Relaxed structures: Rb2TiBrCl5

A uniaxial stress strained Rb2TiBrCl5 along [110]. Positive strain is tensile. Indices refer to the conventional cell of the ordered crystal (I4mm). On the cubic axes of the simpler crystal in which Cl and Br aren't told apart, [110] is of the type <100>. The atoms and the rest of the lattice relaxed, so that the only stress is the imposed one.

Rb2TiBrCl5 (I4mm), relaxed in PBEsol (Quantum ESPRESSO):
{"group": "I4mm", "cell": {"a": 7.069, "c": 10.008}, "sites": [["Br", "2a", 0, 0, 0.2479], ["Cl", "2a", 0, 0, 0.763], ["Cl", "8c", 0.2333, 0.2333, 0.9991], ["Rb", "4b", 0, 0.5, 0.2484], ["Ti", "2a", 0, 0, 0.9957]]}

Rb2TiBrCl5 (I4mm), +0.75% uniaxial strain along [110], relaxed in HSE06 (VASP):
{"group": "Fmm2", "cell": {"a": 10.205, "b": 10.314, "c": 10.242}, "sites": [["Br", "4a", 0, 0, 0.7571], ["Cl", "4a", 0, 0, 0.2318], ["Cl", "8c", 0, 0.2267, 0.0011], ["Cl", "8d", 0.2287, 0, 0.0009], ["Rb", "8b", 0.25, 0.25, 0.2514], ["Ti", "4a", 0, 0, 0.0042]]}

Rb2TiBrCl5 (I4mm), +0.75% uniaxial strain along [110], relaxed in PBEsol (Quantum ESPRESSO):
{"group": "Fmm2", "cell": {"a": 9.973, "b": 10.073, "c": 9.984}, "sites": [["Br", "4a", 0, 0, 0.7516], ["Cl", "4a", 0, 0, 0.2375], ["Cl", "8c", 0, 0.2319, 0.001], ["Cl", "8d", 0.2337, 0, 0.0007], ["Rb", "8b", 0.25, 0.25, 0.2516], ["Ti", "4a", 0, 0, 0.0043]]}

Rb2TiBrCl5 (I4mm), +0.75% uniaxial strain along [110], relaxed in r2SCAN (VASP):
{"group": "Fmm2", "cell": {"a": 10.063, "b": 10.163, "c": 10.082}, "sites": [["Br", "4a", 0, 0, 0.7527], ["Cl", "4a", 0, 0, 0.2366], ["Cl", "8c", 0, 0.2313, 0.0011], ["Cl", "8d", 0.2331, 0, 0.0008], ["Rb", "8b", 0.25, 0.25, 0.2514], ["Ti", "4a", 0, 0, 0.004]]}

Rb2TiBrCl5 (I4mm), +1.5% uniaxial strain along [110], relaxed in HSE06 (VASP):
{"group": "Fmm2", "cell": {"a": 10.181, "b": 10.391, "c": 10.22}, "sites": [["Br", "4a", 0, 0, 0.7567], ["Cl", "4a", 0, 0, 0.2322], ["Cl", "8c", 0, 0.2253, 0.0013], ["Cl", "8d", 0.2291, 0, 0.0008], ["Rb", "8b", 0.25, 0.25, 0.2515], ["Ti", "4a", 0, 0, 0.0042]]}

Rb2TiBrCl5 (I4mm), +1.5% uniaxial strain along [110], relaxed in PBEsol (Quantum ESPRESSO):
{"group": "Fmm2", "cell": {"a": 9.951, "b": 10.148, "c": 9.962}, "sites": [["Br", "4a", 0, 0, 0.7511], ["Cl", "4a", 0, 0, 0.2379], ["Cl", "8c", 0, 0.2305, 0.0012], ["Cl", "8d", 0.2341, 0, 0.0006], ["Rb", "8b", 0.25, 0.25, 0.2516], ["Ti", "4a", 0, 0, 0.0043]]}

Rb2TiBrCl5 (I4mm), +1.5% uniaxial strain along [110], relaxed in r2SCAN (VASP):
{"group": "Fmm2", "cell": {"a": 10.041, "b": 10.239, "c": 10.058}, "sites": [["Br", "4a", 0, 0, 0.7522], ["Cl", "4a", 0, 0, 0.2371], ["Cl", "8c", 0, 0.2299, 0.0013], ["Cl", "8d", 0.2335, 0, 0.0006], ["Rb", "8b", 0.25, 0.25, 0.2514], ["Ti", "4a", 0, 0, 0.004]]}

Rb2TiBrCl5 (I4mm), +2.25% uniaxial strain along [110], relaxed in HSE06 (VASP):
{"group": "Fmm2", "cell": {"a": 10.159, "b": 10.467, "c": 10.198}, "sites": [["Br", "4a", 0, 0, 0.7562], ["Cl", "4a", 0, 0, 0.2325], ["Cl", "8c", 0, 0.224, 0.0014], ["Cl", "8d", 0.2294, 0, 0.0007], ["Rb", "8b", 0.25, 0.25, 0.2515], ["Ti", "4a", 0, 0, 0.0041]]}

Rb2TiBrCl5 (I4mm), +2.25% uniaxial strain along [110], relaxed in PBEsol (Quantum ESPRESSO):
{"group": "Fmm2", "cell": {"a": 9.93, "b": 10.223, "c": 9.941}, "sites": [["Br", "4a", 0, 0, 0.7507], ["Cl", "4a", 0, 0, 0.2382], ["Cl", "8c", 0, 0.2291, 0.0014], ["Cl", "8d", 0.2345, 0, 0.0004], ["Rb", "8b", 0.25, 0.25, 0.2516], ["Ti", "4a", 0, 0, 0.0043]]}

Rb2TiBrCl5 (I4mm), +2.25% uniaxial strain along [110], relaxed in r2SCAN (VASP):
{"group": "Fmm2", "cell": {"a": 10.02, "b": 10.314, "c": 10.035}, "sites": [["Br", "4a", 0, 0, 0.7517], ["Cl", "4a", 0, 0, 0.2375], ["Cl", "8c", 0, 0.2286, 0.0014], ["Cl", "8d", 0.2339, 0, 0.0005], ["Rb", "8b", 0.25, 0.25, 0.2515], ["Ti", "4a", 0, 0, 0.004]]}

Rb2TiBrCl5 (I4mm), +2.25% uniaxial strain along [110], other dimensions held, relaxed in HSE06 (VASP):
{"group": "Fmm2", "cell": {"a": 10.237, "b": 10.467, "c": 10.274}, "sites": [["Br", "4a", 0, 0, 0.7578], ["Cl", "4a", 0, 0, 0.2311], ["Cl", "8c", 0, 0.2238, 0.0014], ["Cl", "8d", 0.2279, 0, 0.0008], ["Rb", "8b", 0.25, 0.25, 0.2513], ["Ti", "4a", 0, 0, 0.0042]]}

Rb2TiBrCl5 (I4mm), +2.25% uniaxial strain along [110], other dimensions held, relaxed in PBEsol (Quantum ESPRESSO):
{"group": "Fmm2", "cell": {"a": 9.998, "b": 10.223, "c": 10.009}, "sites": [["Br", "4a", 0, 0, 0.752], ["Cl", "4a", 0, 0, 0.2368], ["Cl", "8c", 0, 0.229, 0.0013], ["Cl", "8d", 0.2331, 0, 0.0006], ["Rb", "8b", 0.25, 0.25, 0.2515], ["Ti", "4a", 0, 0, 0.0043]]}

Rb2TiBrCl5 (I4mm), +2.25% uniaxial strain along [110], other dimensions held, relaxed in r2SCAN (VASP):
{"group": "Fmm2", "cell": {"a": 10.087, "b": 10.314, "c": 10.108}, "sites": [["Br", "4a", 0, 0, 0.7531], ["Cl", "4a", 0, 0, 0.236], ["Cl", "8c", 0, 0.2285, 0.0014], ["Cl", "8d", 0.2325, 0, 0.0007], ["Rb", "8b", 0.25, 0.25, 0.2514], ["Ti", "4a", 0, 0, 0.004]]}
